Relaxed structures from a DFT study of an N vacancy near the interface of Si3N4 on Si(001)

They can include metastable forms and reference structures, such as a clean host or a free molecule. Learned potentials proposed many of the starting structures, and made any amorphous part.

A reaction's end (H20N71Si163, charge +1), relaxed in r2SCAN:
254
Lattice="11.5491 0 0 0 11.5491 0 0.5542 0.4135 28.1478" pbc="T T T"
N 6.851 3.53 0.022
Si 6.563 8.951 0.049
N 11.395 5.024 0.078
N 6.56 10.639 0.124
H 0.093 5.993 0.241
N 4.031 3.933 0.462
N 4.16 0.227 0.574
Si 9.715 0.456 0.795
Si 9.923 4.555 0.977
Si 9.715 8.461 0.978
Si 2.473 3.461 1.14
Si 5.634 3.801 1.21
Si 2.552 11.523 1.239
Si 2.816 7.732 1.322
Si 5.649 11.42 1.412
Si 5.21 7.838 1.548
Si 9.972 2.371 2.212
Si 2.126 5.671 2.336
Si 9.771 6.389 2.374
Si 5.886 5.812 2.503
Si 9.631 10.209 2.48
Si 5.996 1.924 2.574
Si 2.168 9.643 2.575
Si 2.271 1.812 2.703
Si 5.72 9.684 2.929
Si 8.041 2.174 3.716
Si 0.19 6.069 3.694
Si 0.206 2.161 3.781
Si 7.875 6.059 3.766
Si 0.104 9.896 3.759
Si 3.968 5.783 3.881
Si 7.828 9.859 3.95
Si 4.151 1.945 4.05
Si 3.844 9.746 4.218
Si 0.194 4.124 5.101
Si 7.938 4.091 5.109
Si 0.176 7.941 5.133
Si 0.175 0.239 5.182
Si 7.902 0.286 5.215
Si 7.861 7.898 5.234
Si 4.057 3.942 5.297
Si 3.958 7.712 5.313
Si 4.013 0.137 5.485
Si 9.84 4.077 6.503
Si 9.82 7.878 6.543
Si 9.822 0.201 6.583
Si 2.073 4.051 6.556
Si 6.032 4.052 6.554
Si 2.031 7.865 6.606
Si 5.941 7.857 6.592
Si 2.022 0.222 6.677
Si 6.022 0.208 6.67
Si 9.829 2.17 7.899
Si 9.831 5.968 7.921
Si 9.824 9.795 7.931
Si 2.053 2.172 7.975
Si 5.992 2.166 7.969
Si 2.07 5.953 7.953
Si 5.985 5.954 7.953
Si 2.082 9.79 7.961
Si 5.987 9.781 7.959
Si 4.024 2.177 9.281
Si 7.93 2.172 9.297
Si 11.701 2.175 9.335
Si 4.027 5.982 9.278
Si 7.912 5.973 9.299
Si 11.725 5.956 9.325
Si 4.036 9.804 9.288
Si 7.906 9.779 9.315
Si 11.731 9.776 9.335
Si 4.038 0.211 10.583
Si 7.916 0.215 10.594
Si 11.733 0.203 10.614
Si 4.02 4.091 10.667
Si 7.902 4.085 10.692
Si 11.73 4.085 10.727
Si 11.745 7.85 10.723
Si 4.041 7.882 10.68
Si 7.912 7.865 10.703
Si 2.123 0.238 11.941
Si 5.973 0.254 11.909
Si 5.942 4.1 12.022
Si 9.825 11.71 11.964
Si 2.129 4.11 12.075
Si 9.812 4.099 12.072
Si 9.824 7.837 12.091
Si 2.137 7.868 12.092
Si 5.969 7.866 12.052
Si 6.048 9.893 13.247
Si 2.167 2.136 13.338
Si 5.909 2.148 13.312
Si 9.823 2.095 13.267
Si 2.102 9.891 13.31
Si 9.83 9.807 13.365
Si 5.94 5.957 13.492
Si 9.804 5.964 13.546
Si 2.164 5.971 13.562
Si 7.878 2.034 14.541
Si 4.103 10.005 14.505
Si 11.755 2.092 14.59
Si 7.906 9.774 14.697
Si 11.763 9.83 14.737
Si 4.037 2.248 14.782
Si 7.833 5.877 14.898
Si 11.757 5.989 14.908
Si 4.098 6 15.012
Si 4.16 8.238 15.949
Si 4.116 0.268 16.035
Si 11.588 0.271 16.046
Si 7.908 11.75 15.969
Si 7.885 3.77 16.063
Si 11.704 3.902 16.051
Si 7.788 7.885 16.141
Si 11.841 7.987 16.22
Si 4.101 3.986 16.464
Si 2.069 11.496 17.114
H 9.635 9.8 17.159
Si 9.808 3.204 17.279
Si 9.756 8.307 17.302
Si 9.701 0.736 17.417
Si 2.371 8.573 17.367
Si 6.067 11.706 17.399
Si 1.948 3.698 17.529
Si 5.924 8.536 17.469
Si 6.197 3.255 17.64
H 2.091 2.184 17.84
N 6.076 10.14 18.187
N 2.077 10.172 18.209
N 6.273 1.572 18.447
N 2.775 7.36 18.529
N 5.657 7.371 18.73
H 6.408 6.694 18.838
H 0.499 0.896 18.879
N 9.785 4.032 18.858
H 11.596 7.178 18.893
H 6.79 10.088 18.928
N 6.654 4.34 18.961
N 1.339 4.517 18.983
N 4.02 5.082 19.445
Si 4.194 6.811 19.411
Si 1.363 7.309 19.544
N 11.072 9.906 19.499
Si 9.794 8.67 19.611
Si 9.81 11.123 19.583
Si 8.226 4.065 19.693
Si 11.314 4.185 19.74
Si 1.204 10.147 19.782
N 8.632 9.957 20.076
Si 6.407 1.679 20.223
Si 5.368 4.281 20.201
Si 2.477 4.903 20.289
Si 11.92 1.123 20.36
N 1.668 8.731 20.5
N 7.809 2.62 20.634
N 11.897 2.788 20.603
N 5.09 2.684 20.702
N 10.342 0.597 20.814
N 1.75 6.34 20.842
H 3.993 10.268 20.875
N 1.524 11.476 20.899
N 9.296 7.715 20.987
H 9.744 1.359 21.137
N 8.398 5.04 21.107
H 6.075 8.612 21.088
N 10.973 5.028 21.249
N 4.165 7.161 21.181
N 5.986 0.533 21.494
Si 2.592 7.744 21.53
H 6.517 5.774 21.614
Si 8.312 9.146 21.612
N 5.78 5.081 21.675
Si 9.62 6.122 21.694
N 3.083 4.351 21.816
N 6.588 9.166 21.773
N 3.977 10.378 21.891
Si 11.225 3.468 22.035
Si 8.262 3.594 22.026
Si 4.878 1.766 22.16
Si 4.285 5.691 22.221
Si 5.692 10.546 22.305
Si 2.645 11.441 22.282
N 3.166 1.545 22.371
N 9.753 2.803 22.419
H 11.586 8.786 22.52
Si 2.504 3.078 22.84
H 11.006 11.488 22.818
N 11.306 7.961 23.04
N 2.41 8.088 23.115
N 0.811 2.999 23.186
N 8.957 9.511 23.223
N 9.31 6.389 23.427
N 7.955 3.8 23.738
N 5.437 2.016 23.811
Si 9.822 8.066 23.838
N 10.891 11.483 23.833
N 8.217 0.93 23.855
Si 9.078 2.411 23.935
N 4.217 5.935 23.917
Si 1.105 7.418 23.925
N 2.108 10.821 23.852
N 6.047 10.808 24.008
N 1.36 5.773 24.067
Si 9.223 11.061 24.18
H 4.442 7.908 24.25
Si 2.67 9.227 24.349
Si 6.583 0.866 24.447
N 3.073 3.513 24.373
H 0.597 5.264 24.507
Si 8.39 5.317 24.495
Si 2.821 5.19 24.741
N 4.305 8.804 24.708
Si 11.977 2.727 24.828
Si 0.794 11.52 24.797
N 7.044 6.3 24.887
Si 5.498 5.63 25.02
N 10.271 2.498 25.081
Si 4.463 2.783 25.067
N 1.401 8.405 25.333
Si 5.56 9.756 25.3
N 1.285 1.475 25.534
N 10.097 8.386 25.559
N 5.234 4.128 25.785
N 11.95 4.078 25.879
N 8.802 10.825 25.855
N 9.118 4.876 26.021
N 6.576 1.003 26.187
N 11.896 10.692 26.168
N 3.92 1.72 26.311
Si 10.314 3.717 26.255
N 6.981 8.833 26.288
Si 11.666 9.015 26.278
Si 6.766 7.07 26.45
Si 8.819 9.215 26.36
N 2.809 5.332 26.478
N 4.749 10.571 26.529
N 5.192 6.508 26.568
Si 2.302 1.709 26.94
Si 5.036 0.628 27.002
H 4.043 10.03 27.011
Si 8.004 11.934 27.03
Si 1.412 4.568 27.148
Si 4.436 5.054 27.067
H 10.293 3.259 27.641
Si 8.581 5.079 27.688
N 7.791 6.579 27.693
Si 12.004 11.061 27.842
N 9.043 1.327 27.889
N 2.051 3.178 27.932
H 2.993 8.334 28.039
N 11.609 9.226 28.045
N 2.04 11.879 28
H 7.741 2.975 28.113
H 8.382 7.309 28.079
N 8.844 8.997 28.069

A reaction's end (H20N71Si163, charge +1), relaxed in r2SCAN:
254
Lattice="11.5491 0 0 0 11.5491 0 0.5542 0.4135 28.1478" pbc="T T T"
N 6.861 3.519 0.027
N 11.407 5.01 0.07
Si 6.573 8.939 0.051
N 6.571 10.628 0.127
H 0.107 5.978 0.239
N 4.041 3.926 0.465
N 4.167 0.213 0.574
Si 9.723 0.447 0.802
Si 9.935 4.54 0.971
Si 9.722 8.454 0.983
Si 2.48 3.456 1.14
Si 5.643 3.794 1.215
Si 2.558 11.515 1.239
Si 2.812 7.727 1.324
Si 5.656 11.409 1.415
Si 5.209 7.831 1.545
Si 9.971 2.365 2.217
Si 2.123 5.666 2.338
Si 9.77 6.377 2.369
Si 5.884 5.807 2.507
Si 9.626 10.202 2.485
Si 5.993 1.917 2.579
Si 2.162 9.638 2.577
Si 2.266 1.807 2.703
Si 5.715 9.675 2.932
Si 8.036 2.174 3.723
Si 0.182 6.064 3.697
Si 0.201 2.158 3.788
Si 7.871 6.057 3.768
Si 0.095 9.894 3.766
Si 3.962 5.782 3.883
Si 7.821 9.857 3.955
Si 4.143 1.944 4.052
Si 3.837 9.744 4.22
Si 0.175 4.123 5.109
Si 7.922 4.092 5.115
Si 0.158 7.938 5.138
Si 0.158 0.238 5.189
Si 7.886 0.285 5.22
Si 7.847 7.896 5.239
Si 4.039 3.941 5.299
Si 3.943 7.711 5.317
Si 3.996 0.137 5.487
Si 9.818 4.083 6.517
Si 9.801 0.204 6.593
Si 2.054 4.053 6.56
Si 6.011 4.054 6.558
Si 2.012 7.867 6.608
Si 5.923 7.858 6.598
Si 9.8 7.881 6.553
Si 2.003 0.225 6.681
Si 6.003 0.211 6.675
Si 9.799 2.174 7.912
Si 9.796 5.975 7.939
Si 9.794 9.799 7.942
Si 2.025 2.176 7.98
Si 5.963 2.17 7.974
Si 2.04 5.956 7.957
Si 5.955 5.955 7.96
Si 2.054 9.793 7.965
Si 5.959 9.785 7.963
Si 3.993 2.183 9.287
Si 7.894 2.178 9.309
Si 11.672 2.181 9.342
Si 3.993 5.99 9.284
Si 7.869 5.982 9.319
Si 11.697 5.966 9.335
Si 4.006 9.812 9.293
Si 7.871 9.788 9.326
Si 11.703 9.784 9.34
Si 4 0.219 10.59
Si 7.874 0.223 10.608
Si 11.7 0.211 10.622
Si 3.982 4.1 10.67
Si 7.862 4.089 10.711
Si 11.696 4.093 10.733
Si 3.997 7.892 10.686
Si 7.849 7.879 10.722
Si 11.708 7.862 10.733
Si 5.926 0.264 11.924
Si 2.087 0.243 11.954
Si 5.893 4.113 12.036
Si 9.787 11.712 11.968
Si 2.092 4.119 12.082
Si 9.78 4.099 12.085
Si 2.099 7.899 12.106
Si 5.897 7.908 12.086
Si 9.771 7.852 12.082
Si 2.133 2.147 13.345
Si 9.799 2.093 13.281
Si 5.855 2.16 13.326
Si 2.048 9.911 13.347
Si 5.931 9.935 13.307
Si 9.773 9.807 13.363
Si 5.894 5.977 13.501
Si 9.751 5.979 13.537
Si 2.123 5.989 13.558
Si 7.836 2.041 14.526
Si 11.736 2.042 14.61
Si 3.994 10.127 14.622
Si 7.836 9.779 14.68
Si 11.683 9.84 14.734
Si 3.987 2.233 14.812
Si 7.79 5.897 14.903
Si 11.711 6.034 14.891
Si 4.044 6.06 15.018
Si 7.8 11.751 15.933
Si 7.869 3.78 16.046
Si 11.622 3.91 15.996
Si 4.104 8.292 15.978
Si 7.744 7.905 16.146
Si 11.588 11.772 16.082
Si 3.893 0.372 16.238
Si 11.812 8.013 16.235
Si 4.127 3.992 16.451
H 9.589 9.797 17.172
Si 9.627 0.692 17.324
Si 9.78 3.169 17.271
Si 9.718 8.303 17.306
Si 1.913 4.052 17.385
Si 2.331 8.641 17.408
Si 5.974 11.74 17.393
Si 5.886 8.566 17.474
Si 6.219 3.253 17.65
Si 1.825 11.781 17.602
N 6.046 10.17 18.189
N 2.072 10.167 18.3
N 6.297 1.592 18.445
N 2.742 7.377 18.547
N 5.631 7.394 18.734
N 9.803 4.014 18.844
H 6.393 6.731 18.845
N 1.36 4.53 18.93
H 11.577 7.127 18.918
H 6.782 10.134 18.907
N 6.673 4.353 18.957
H 3.922 11.694 19.339
N 4.034 5.078 19.436
Si 4.174 6.82 19.411
N 11.095 9.868 19.469
Si 9.86 11.11 19.45
H 3.886 0.855 19.557
Si 1.342 7.29 19.57
Si 9.801 8.667 19.615
Si 8.244 4.068 19.679
Si 11.325 4.193 19.714
Si 1.212 10.094 19.832
Si 0.641 1.17 20.122
N 8.689 9.998 20.105
Si 6.445 1.678 20.219
Si 5.395 4.291 20.199
Si 2.51 4.87 20.292
N 10.535 0.748 20.433
N 0.496 2.826 20.544
N 7.855 2.609 20.605
N 1.608 8.676 20.579
H 9.937 1.54 20.654
N 5.139 2.694 20.714
N 1.755 6.287 20.84
H 4.01 10.202 20.904
N 1.545 11.445 20.916
N 9.316 7.713 20.992
H 6.126 8.641 21.047
N 8.428 5.027 21.097
N 10.991 4.999 21.231
N 4.157 7.15 21.185
N 6.025 0.534 21.497
H 6.548 5.792 21.607
Si 2.579 7.691 21.557
Si 8.348 9.16 21.616
N 5.809 5.101 21.664
Si 9.642 6.113 21.692
N 3.128 4.331 21.814
N 6.624 9.167 21.764
N 4.013 10.36 21.912
Si 11.286 3.423 21.995
Si 8.33 3.565 21.997
Si 4.921 1.763 22.163
Si 4.314 5.689 22.222
Si 5.726 10.543 22.304
Si 2.68 11.424 22.286
N 3.207 1.531 22.356
N 9.815 2.748 22.37
H 11.615 8.755 22.524
Si 2.545 3.059 22.836
H 11.054 11.491 22.806
N 11.33 7.941 23.056
N 2.433 8.055 23.14
N 0.854 2.979 23.168
N 8.983 9.498 23.233
N 9.332 6.372 23.424
N 8.021 3.771 23.702
N 8.247 0.911 23.849
N 5.468 2.008 23.816
Si 9.842 8.049 23.845
N 10.917 11.473 23.817
Si 9.134 2.376 23.897
N 4.242 5.918 23.918
N 2.134 10.804 23.855
Si 1.122 7.401 23.952
N 6.076 10.798 24.009
N 1.382 5.755 24.068
Si 9.25 11.045 24.182
H 4.469 7.895 24.251
Si 6.614 0.855 24.449
N 3.1 3.496 24.373
Si 2.695 9.21 24.357
H 0.62 5.237 24.5
Si 8.418 5.288 24.483
Si 2.844 5.174 24.741
N 4.331 8.789 24.713
Si 12.014 2.716 24.812
Si 0.817 11.507 24.793
N 7.071 6.27 24.881
Si 5.522 5.612 25.022
N 10.31 2.48 25.055
Si 4.489 2.768 25.072
Si 5.585 9.743 25.299
N 1.421 8.396 25.351
N 1.313 1.462 25.524
N 10.114 8.37 25.565
N 5.255 4.113 25.791
N 11.974 4.063 25.868
N 8.826 10.813 25.857
N 9.133 4.839 26.013
N 6.597 0.99 26.188
Si 10.338 3.688 26.242
N 11.902 10.687 26.165
N 3.941 1.706 26.311
N 7.001 8.817 26.282
Si 11.679 9.009 26.285
Si 6.793 7.053 26.442
Si 8.835 9.203 26.362
N 2.83 5.32 26.476
N 4.77 10.557 26.526
N 5.218 6.494 26.565
Si 2.321 1.698 26.937
Si 5.055 0.613 27.003
H 4.07 10.012 27.012
Si 8.021 11.921 27.034
Si 1.429 4.556 27.142
Si 4.455 5.044 27.069
H 10.327 3.23 27.628
Si 8.598 5.056 27.68
N 7.82 6.563 27.682
Si 12.012 11.058 27.841
N 9.056 1.319 27.89
N 2.067 3.167 27.927
H 2.99 8.33 28.041
N 11.616 9.226 28.049
N 2.05 11.87 27.996
H 7.747 2.962 28.121
H 8.407 7.292 28.076
N 8.853 8.986 28.071

A reaction's end (H20N71Si163, charge +1), relaxed in r2SCAN:
254
Lattice="11.5491 0 0 0 11.5491 0 0.5542 0.4135 28.1478" pbc="T T T"
N 6.85 3.527 0.023
Si 6.562 8.948 0.05
N 11.393 5.021 0.078
N 6.559 10.637 0.126
H 0.09 5.991 0.241
N 4.03 3.929 0.463
N 4.159 0.225 0.575
Si 9.713 0.453 0.796
Si 9.922 4.552 0.979
Si 9.714 8.458 0.98
Si 2.471 3.46 1.142
Si 5.634 3.798 1.211
Si 2.551 11.52 1.241
Si 2.815 7.728 1.324
Si 5.648 11.417 1.413
Si 5.209 7.836 1.549
Si 9.97 2.369 2.213
Si 2.124 5.668 2.337
Si 9.77 6.386 2.375
Si 5.885 5.81 2.504
Si 9.63 10.206 2.482
Si 5.994 1.922 2.575
Si 2.167 9.639 2.576
Si 2.269 1.81 2.704
Si 5.719 9.682 2.93
Si 8.04 2.172 3.717
Si 0.188 6.066 3.695
Si 0.205 2.159 3.782
Si 7.873 6.057 3.767
Si 0.102 9.893 3.761
Si 3.966 5.781 3.882
Si 7.827 9.857 3.952
Si 4.15 1.943 4.051
Si 3.843 9.744 4.219
Si 0.193 4.121 5.102
Si 7.936 4.089 5.11
Si 0.175 7.938 5.135
Si 0.174 0.236 5.183
Si 7.9 0.283 5.216
Si 7.859 7.895 5.236
Si 4.055 3.94 5.298
Si 3.957 7.71 5.314
Si 4.011 0.135 5.486
Si 9.839 4.075 6.504
Si 9.818 7.876 6.544
Si 9.82 0.198 6.584
Si 2.072 4.048 6.557
Si 6.03 4.049 6.555
Si 2.029 7.863 6.607
Si 5.94 7.855 6.593
Si 2.02 0.22 6.678
Si 6.021 0.205 6.672
Si 9.827 2.168 7.9
Si 9.829 5.965 7.922
Si 9.822 9.793 7.932
Si 2.051 2.17 7.976
Si 5.99 2.163 7.969
Si 2.068 5.95 7.954
Si 5.984 5.952 7.954
Si 2.08 9.788 7.962
Si 5.986 9.779 7.96
Si 4.022 2.175 9.282
Si 7.928 2.17 9.298
Si 11.699 2.172 9.336
Si 4.025 5.979 9.28
Si 7.911 5.971 9.3
Si 11.723 5.953 9.326
Si 4.034 9.802 9.289
Si 7.905 9.777 9.316
Si 11.73 9.773 9.336
Si 4.037 0.209 10.584
Si 7.914 0.213 10.595
Si 11.732 0.201 10.615
Si 4.019 4.088 10.668
Si 7.9 4.082 10.693
Si 11.729 4.082 10.728
Si 11.744 7.847 10.724
Si 4.04 7.88 10.682
Si 7.911 7.862 10.704
Si 2.122 0.236 11.942
Si 5.972 0.252 11.91
Si 5.941 4.098 12.023
Si 9.823 11.708 11.965
Si 2.127 4.108 12.076
Si 9.81 4.096 12.074
Si 9.823 7.835 12.092
Si 2.136 7.866 12.093
Si 5.967 7.864 12.053
Si 6.047 9.891 13.248
Si 2.166 2.134 13.339
Si 5.907 2.146 13.313
Si 9.821 2.093 13.268
Si 2.101 9.889 13.311
Si 9.829 9.805 13.366
Si 5.938 5.954 13.494
Si 9.802 5.961 13.547
Si 2.163 5.968 13.563
Si 7.876 2.031 14.542
Si 4.101 10.003 14.506
Si 11.753 2.09 14.591
Si 7.905 9.771 14.698
Si 11.761 9.828 14.738
Si 4.036 2.245 14.783
Si 7.832 5.874 14.899
Si 11.756 5.986 14.909
Si 4.096 5.997 15.013
Si 4.159 8.235 15.95
Si 4.115 0.265 16.036
Si 11.587 0.269 16.047
Si 7.907 11.747 15.97
Si 7.884 3.768 16.064
Si 11.703 3.899 16.052
Si 7.787 7.882 16.141
Si 11.84 7.985 16.222
Si 4.1 3.983 16.465
Si 2.069 11.496 17.116
H 9.632 9.798 17.161
Si 9.807 3.201 17.28
Si 9.755 8.305 17.303
Si 9.7 0.732 17.418
Si 2.371 8.571 17.368
Si 6.066 11.703 17.401
Si 1.947 3.694 17.53
Si 5.923 8.533 17.47
Si 6.196 3.251 17.641
H 2.091 2.178 17.837
N 6.076 10.136 18.188
N 2.076 10.171 18.211
N 6.272 1.568 18.449
N 2.774 7.358 18.53
N 5.657 7.367 18.73
H 6.407 6.689 18.835
H 0.497 0.892 18.881
N 9.784 4.028 18.86
H 11.596 7.174 18.893
H 6.791 10.085 18.929
N 6.653 4.336 18.962
N 1.339 4.512 18.984
N 4.02 5.079 19.446
Si 4.193 6.808 19.412
Si 1.362 7.307 19.544
N 11.071 9.903 19.5
Si 9.793 8.667 19.612
Si 9.809 11.12 19.584
Si 8.226 4.062 19.695
Si 11.313 4.181 19.741
Si 1.203 10.144 19.783
N 8.631 9.954 20.077
Si 6.406 1.676 20.224
Si 5.367 4.278 20.202
Si 2.476 4.9 20.29
Si 11.919 1.12 20.362
N 1.668 8.729 20.501
N 7.808 2.616 20.636
N 11.895 2.784 20.605
N 5.089 2.681 20.703
N 10.34 0.594 20.816
N 1.75 6.337 20.843
H 3.992 10.265 20.877
N 1.523 11.473 20.901
N 9.295 7.712 20.988
H 9.742 1.355 21.137
N 8.397 5.037 21.108
H 6.073 8.608 21.091
N 10.972 5.025 21.25
N 4.164 7.158 21.182
N 5.985 0.53 21.496
Si 2.591 7.741 21.531
H 6.516 5.771 21.615
Si 8.311 9.143 21.613
N 5.779 5.078 21.676
Si 9.62 6.119 21.696
N 3.082 4.348 21.817
N 6.587 9.163 21.775
N 3.976 10.375 21.893
Si 11.224 3.465 22.036
Si 8.261 3.591 22.027
Si 4.877 1.763 22.161
Si 4.284 5.689 22.222
Si 5.691 10.543 22.306
Si 2.644 11.438 22.284
N 3.165 1.542 22.372
N 9.752 2.8 22.421
H 11.585 8.784 22.523
Si 2.503 3.075 22.841
H 11.005 11.485 22.82
N 11.305 7.958 23.042
N 2.409 8.085 23.116
N 0.81 2.996 23.188
N 8.955 9.508 23.225
N 9.31 6.385 23.429
N 7.954 3.797 23.74
N 5.436 2.014 23.812
Si 9.821 8.063 23.84
N 10.89 11.48 23.834
N 8.216 0.927 23.856
Si 9.077 2.408 23.937
N 4.216 5.933 23.918
Si 1.104 7.415 23.926
N 2.107 10.819 23.854
N 6.046 10.805 24.009
N 1.359 5.77 24.068
Si 9.222 11.058 24.181
H 4.442 7.904 24.253
Si 6.582 0.864 24.448
N 3.072 3.51 24.374
Si 2.67 9.224 24.35
H 0.596 5.261 24.508
Si 8.389 5.314 24.497
Si 2.82 5.187 24.743
N 4.304 8.801 24.71
Si 11.976 2.724 24.83
Si 0.793 11.517 24.799
N 7.044 6.297 24.888
Si 5.497 5.628 25.022
N 10.27 2.496 25.082
Si 4.462 2.78 25.069
N 1.4 8.403 25.334
Si 5.559 9.752 25.302
N 1.284 1.472 25.535
N 10.096 8.383 25.561
N 5.232 4.125 25.787
N 11.95 4.075 25.88
N 8.801 10.822 25.856
N 9.117 4.873 26.022
N 6.575 1 26.189
N 11.894 10.69 26.169
N 3.919 1.717 26.312
Si 10.314 3.714 26.256
N 6.981 8.83 26.289
Si 11.665 9.013 26.279
Si 8.818 9.212 26.361
N 2.808 5.329 26.479
Si 6.766 7.067 26.451
N 4.748 10.568 26.531
N 5.191 6.505 26.569
Si 2.3 1.707 26.942
Si 5.034 0.625 27.003
H 4.04 10.028 27.01
Si 8.003 11.931 27.031
Si 1.411 4.565 27.149
Si 4.436 5.052 27.069
H 10.294 3.257 27.643
Si 8.58 5.076 27.689
N 7.79 6.576 27.694
Si 12.003 11.058 27.843
N 9.042 1.324 27.89
N 2.05 3.175 27.933
H 2.993 8.33 28.041
N 11.609 9.223 28.046
N 2.038 11.877 28.002
H 7.741 2.972 28.115
H 8.382 7.307 28.08
N 8.843 8.994 28.07
